Relaxed structures: Fm-3m Cu(111) on P63/mmc AuSn(0001)

3 cells of Cu(111) on 1 of AuSn(0001), with [11-2] along [11-20]; the film is strained by −0.9% and −0.9% in the plane and +0.5% along its normal. The learned potential PET-MAD placed the film on the substrate, for up to three pairs of terminations. DFT then relaxed up to 6 Å on each side of the interface, with the rest of the substrate held and the rest of the film rigid, and the same atoms of each slab alone.

The interface (Au5Cu18Sn5), relaxed in r2SCAN+rVV10:
28
Lattice="4.3343 0 0 -2.1671 3.7536 0 0 0 38.4" pbc="T T F"
Sn 2.16 1.251 6.842
Au 4.328 0 8.027
Sn -0.003 2.502 9.476
Au 2.165 3.753 10.905
Sn 2.167 1.251 12.314
Au 0 0 13.71
Sn -0.033 2.522 15.161
Au 4.309 0.01 16.488
Sn 2.153 1.252 17.953
Au 2.169 3.744 19.22
Cu 3.583 1.253 21.3
Cu 1.417 2.457 21.288
Cu -0.709 3.728 21.302
Cu 0.715 1.242 23.35
Cu 2.878 2.483 23.348
Cu 0.706 3.738 23.347
Cu 2.153 1.237 25.409
Cu -0.016 2.489 25.409
Cu 2.151 3.738 25.405
Cu 3.599 1.241 27.469
Cu 1.432 2.492 27.469
Cu -0.735 3.744 27.469
Cu 0.706 1.234 29.512
Cu 2.873 2.486 29.512
Cu 0.706 3.737 29.512
Cu 2.151 1.235 31.553
Cu -0.016 2.486 31.553
Cu 2.151 3.737 31.553

The strained slab of Fm-3m Cu(111) alone (Cu18), relaxed in r2SCAN+rVV10:
18
Lattice="4.3343 0 0 -2.1671 3.7536 0 0 0 24" pbc="T T F"
Cu 3.576 1.216 6.867
Cu 1.409 2.467 6.867
Cu -0.758 3.719 6.867
Cu 0.693 1.226 8.91
Cu 2.86 2.478 8.91
Cu 0.693 3.729 8.91
Cu 2.139 1.228 10.964
Cu -0.028 2.48 10.964
Cu 2.139 3.731 10.964
Cu 3.59 1.236 13.021
Cu 1.422 2.487 13.021
Cu -0.745 3.738 13.021
Cu 0.697 1.229 15.064
Cu 2.864 2.481 15.064
Cu 0.697 3.732 15.064
Cu 2.142 1.23 17.105
Cu -0.025 2.481 17.105
Cu 2.142 3.732 17.105

The interface (Au5Cu18Sn5), relaxed in r2SCAN+rVV10:
28
Lattice="4.3343 0 0 -2.1671 3.7536 0 0 0 38.4" pbc="T T F"
Au 2.161 3.743 6.784
Sn 2.163 1.244 7.955
Au 0.003 0.003 9.593
Sn 0.002 2.504 10.952
Au 0 0 12.392
Sn 2.167 1.251 13.788
Au 4.328 0.005 15.186
Sn -0.038 2.528 16.584
Au 4.294 0.026 18.034
Sn 2.128 1.274 19.148
Cu 2.846 0.086 21.396
Cu 0.666 1.343 21.383
Cu -1.493 2.605 21.358
Cu -0.043 0.09 23.439
Cu 2.121 1.347 23.447
Cu -0.052 2.595 23.426
Cu 1.398 0.087 25.497
Cu -0.772 1.34 25.497
Cu 1.392 2.59 25.495
Cu 2.842 0.091 27.559
Cu 0.675 1.343 27.559
Cu -1.493 2.594 27.559
Cu 4.283 0.085 29.602
Cu 2.116 1.336 29.602
Cu -0.051 2.587 29.602
Cu 1.394 0.085 31.643
Cu 3.561 1.336 31.643
Cu 1.394 2.588 31.643
